Relaxed surfaces of CaC6 (R-3m)

Miller indices refer to the conventional cell with roughly a = 4.3 Å, c = 13.3 Å. A slab's termination, or an adsorbate's site, needn't be the most stable one. Unless it was free, the lattice is the bulk crystal's, which may come from another functional.

A (0001) slab (12 C and 2 Ca atoms), relaxed in RPBE with the first 7 atoms held:
14
Lattice="4.3639 0 0 -2.182 3.7793 0 0 0 21.8851" pbc="T T F"
C 1.455 0.001 6.191
C 2.909 0.001 6.191
C 0.728 1.26 6.191
C 3.636 1.26 6.191
C 1.455 2.519 6.191
C 2.909 2.519 6.191
Ca 2.182 1.26 8.548
C 1.455 0 10.835
C 2.909 0 10.835
C -0.727 1.26 10.835
C 0.727 1.26 10.835
C -1.455 2.519 10.835
C 1.455 2.519 10.835
Ca 0 0 13.165

A (0001) slab with O added as an adsorbate (36 C, 6 Ca and 1 O atoms), relaxed in RPBE with the first 21 atoms held:
43
Lattice="0 7.5585 0 -6.5459 3.7793 0 0 0 21.8851" pbc="T T F"
C -0.728 1.26 6.191
C -2.909 2.519 6.191
C -1.455 2.519 6.191
C -5.091 3.78 6.191
C -3.637 3.78 6.191
C -0.727 3.78 6.191
C -5.818 5.039 6.191
C -2.91 5.039 6.191
C -1.454 5.039 6.191
C -5.091 6.298 6.191
C -3.637 6.298 6.191
C -0.727 6.298 6.191
C -5.819 7.559 6.191
C -2.909 7.559 6.191
C -1.455 7.559 6.191
C -5.092 8.818 6.191
C -3.636 8.818 6.191
C -5.819 10.077 6.191
Ca -2.182 1.26 8.548
Ca -4.364 5.039 8.548
Ca 0 5.039 8.548
C -2.899 5.031 10.836
C -1.444 5.031 10.838
C -3.628 6.294 10.837
C -0.715 6.294 10.838
C -2.9 7.554 10.837
C -1.443 7.554 10.836
C -0.717 1.256 10.879
C -2.899 2.514 10.875
C -1.444 2.514 10.875
C -5.081 3.773 10.875
C -3.628 3.772 10.879
C -0.715 3.772 10.88
C -5.809 5.033 10.875
C -5.083 6.291 10.882
C -5.807 7.552 10.873
C -5.08 8.812 10.873
C -3.626 8.815 10.882
C -5.806 10.07 10.88
Ca -2.171 4.197 13.365
Ca -3.983 7.338 13.37
Ca -0.356 7.34 13.365
O -2.17 6.292 13.878

A (0001) slab (36 C and 6 Ca atoms), relaxed in RPBE with the first 21 atoms held:
42
Lattice="0 7.5585 0 -6.5459 3.7793 0 0 0 21.8851" pbc="T T F"
C -0.728 1.26 6.191
C -2.909 2.519 6.191
C -1.455 2.519 6.191
C -5.091 3.78 6.191
C -3.637 3.78 6.191
C -0.727 3.78 6.191
C -5.818 5.039 6.191
C -2.91 5.039 6.191
C -1.454 5.039 6.191
C -5.091 6.298 6.191
C -3.637 6.298 6.191
C -0.727 6.298 6.191
C -5.819 7.559 6.191
C -2.909 7.559 6.191
C -1.455 7.559 6.191
C -5.092 8.818 6.191
C -3.636 8.818 6.191
C -5.819 10.077 6.191
Ca -2.182 1.26 8.548
Ca -4.364 5.039 8.548
Ca 0 5.039 8.548
C -0.729 1.26 10.823
C -2.91 2.521 10.822
C -1.457 2.521 10.822
C -5.094 3.781 10.822
C -3.638 3.781 10.823
C -0.73 3.781 10.823
C -5.82 5.039 10.822
C -2.911 5.039 10.822
C -1.457 5.039 10.823
C -5.092 6.3 10.823
C -3.639 6.3 10.823
C -0.729 6.3 10.823
C -5.82 7.56 10.821
C -2.912 7.56 10.823
C -1.456 7.56 10.822
C -5.093 8.818 10.821
C -3.639 8.818 10.823
C -5.821 10.08 10.823
Ca -0.001 0.001 13.147
Ca -2.184 3.78 13.147
Ca -4.369 7.562 13.147
